Relaxed crystal structures

K3VTe2S2 (Fmm2), relaxed in r2SCAN+rVV10:
{"group": "Fmm2", "cell": {"a": 10.611, "b": 11.83, "c": 8.334}, "sites": [["K", "4a", 0, 0, 0], ["K", "8b", 0.25, 0.25, 0.1071], ["V", "4a", 0, 0, 0.5321], ["Te", "8c", 0, 0.1766, 0.3579], ["S", "8d", 0.1639, 0, 0.6774]]}

Cs2TeS2 (Imm2), relaxed in r2SCAN+rVV10:
{"group": "Imm2", "cell": {"a": 10.436, "b": 7.712, "c": 4.35}, "sites": [["Cs", "4c", 0.3059, 0, 0.425], ["Te", "2a", 0, 0, 0.0256], ["S", "4d", 0, 0.242, 0.391]]}

Rb2TeS2 (Imm2), relaxed in r2SCAN+rVV10:
{"group": "Imm2", "cell": {"a": 9.812, "b": 7.584, "c": 4.217}, "sites": [["Rb", "4c", 0.3055, 0, 0.42], ["Te", "2a", 0, 0, 0.0014], ["S", "4d", 0, 0.248, 0.3817]]}

Cs2TeSeS (Cm), relaxed in r2SCAN+rVV10:
{"group": "Cm", "cell": {"a": 9.04, "b": 10.548, "c": 4.349, "beta": 118.99}, "sites": [["Cs", "4b", 0, 0.304, 0.42], ["Te", "2a", 0.0205, 0, 0.0303], ["S", "2a", 0.2531, 0, 0.6421], ["Se", "2a", 0.7675, 0, 0.1624]]}

Rb2TeSeS (Cm), relaxed in r2SCAN+rVV10:
{"group": "Cm", "cell": {"a": 8.858, "b": 9.933, "c": 4.211, "beta": 118.72}, "sites": [["Rb", "4b", 0, 0.3032, 0.42], ["Te", "2a", 0.0211, 0, 0.008], ["S", "2a", 0.2595, 0, 0.6468], ["Se", "2a", 0.7619, 0, 0.1533]]}

Cs2TeSeS (Cm), relaxed in r2SCAN:
{"group": "Cm", "cell": {"a": 9.188, "b": 10.651, "c": 4.526, "beta": 119.72}, "sites": [["Cs", "4b", 0, 0.304, 0.42], ["Te", "2a", 0.0201, 0, 0.0483], ["S", "2a", 0.2531, 0, 0.6316], ["Se", "2a", 0.7672, 0, 0.1523]]}

Cs2TeSeS (P21), relaxed in r2SCAN+rVV10:
{"group": "P2_1", "cell": {"a": 6.96, "b": 8.202, "c": 6.948, "beta": 110.86}, "sites": [["Cs", "2a", 0.1123, 0.375, 0.9124], ["Cs", "2a", 0.4306, 0.1768, 0.5721], ["Te", "2a", 0.2284, 0.8286, 0.7883], ["S", "2a", 0.4037, 0.0066, 0.0749], ["Se", "2a", 0.927, 0.0148, 0.59]]}
